Relaxed point defects in Hf2Ti3Si4 (P21/c)

Each is one defect in a periodic cell, named by the atoms that it adds and removes. Nearby atoms may have rearranged, and its site needn't be the most stable one. Unless it was free, the lattice is the bulk crystal's, which may come from another functional.

One interstitial C atom (CHf16Si32Ti24), relaxed in r2SCAN with the lattice free:
73
Lattice="-4.608 -6.7762 -6.2768 -4.6051 6.7501 -6.2504 -0.2762 -0.0364 -18.7993" pbc="T T T"
Hf -8.238 1.116 -28.585
Ti -6.131 2.182 -26.436
Si -7.443 0.153 -25.86
Ti -4.879 -0.036 -25.04
Hf -7.097 -2.275 -24.646
Si -5.087 -4.284 -24.254
Si -9.103 -0.28 -24.154
Si -5.071 2.504 -24.157
Ti -3.735 -2.246 -23.471
Ti -7.088 1.169 -23.497
Ti -3.716 4.571 -23.447
Si -5.721 -0.889 -22.737
Hf -3.703 1.121 -22.307
Ti -5.954 -3.419 -21.944
Ti -5.95 3.355 -21.906
Hf -8.189 -1.193 -21.534
Si -6.181 0.819 -21.101
Si -3.439 -3.158 -21.041
Si -3.391 3.59 -21.03
Ti -4.829 -1.226 -20.331
Ti -4.809 5.528 -20.331
Si -2.818 0.202 -19.685
Si -6.813 -2.561 -19.638
Hf -4.803 -4.581 -19.209
Hf -4.807 2.192 -19.196
Ti -7.051 -0.032 -18.803
Hf -2.507 -2.229 -18.37
Si -7.279 2.505 -17.983
Si -4.493 -0.259 -17.912
Ti -2.481 1.18 -17.269
Ti -5.912 -2.207 -17.221
Ti -5.905 4.549 -17.208
Si -3.914 -3.65 -16.557
Si -7.908 -0.878 -16.502
Si -1.103 -0.859 -16.492
Si -3.904 3.118 -16.548
Hf -5.901 1.142 -16.092
Hf -3.566 -1.202 -15.295
Si -8.359 0.816 -14.864
Si -1.549 0.835 -14.868
Si -5.577 -3.172 -14.795
Si -5.571 3.605 -14.788
Ti -3.578 -4.61 -14.136
Ti -7.012 -1.25 -14.108
Ti -3.558 2.152 -14.141
Si -5.001 0.191 -13.543
Si -2.207 -2.553 -13.364
Hf -6.975 2.196 -12.971
Ti -2.418 -0.029 -12.571
Ti -9.203 -0.012 -12.538
Hf -4.67 -2.223 -12.156
Hf -4.661 4.522 -12.149
Si -6.665 -0.263 -11.748
Si -2.642 2.534 -11.726
Ti -4.593 1.116 -11.197
Ti -4.669 -5.574 -11.016
Si -6.053 -3.607 -10.279
Si -3.272 -0.872 -10.25
Si -6.033 3.14 -10.315
Hf -1.315 1.149 -9.806
Ti -3.521 -3.39 -9.415
C -5.411 1.527 -9.438
Ti -3.57 3.331 -9.401
Hf -5.75 -1.077 -9.031
Si -3.778 0.877 -8.558
Ti -5.731 -4.602 -7.864
Ti -2.418 -1.2 -7.831
Si -0.401 0.227 -7.167
Si -4.391 -2.535 -7.101
Si -4.375 4.222 -7.053
Hf -2.387 2.218 -6.661
Si -2.054 -0.252 -5.378
Hf -1.149 -1.181 -2.726
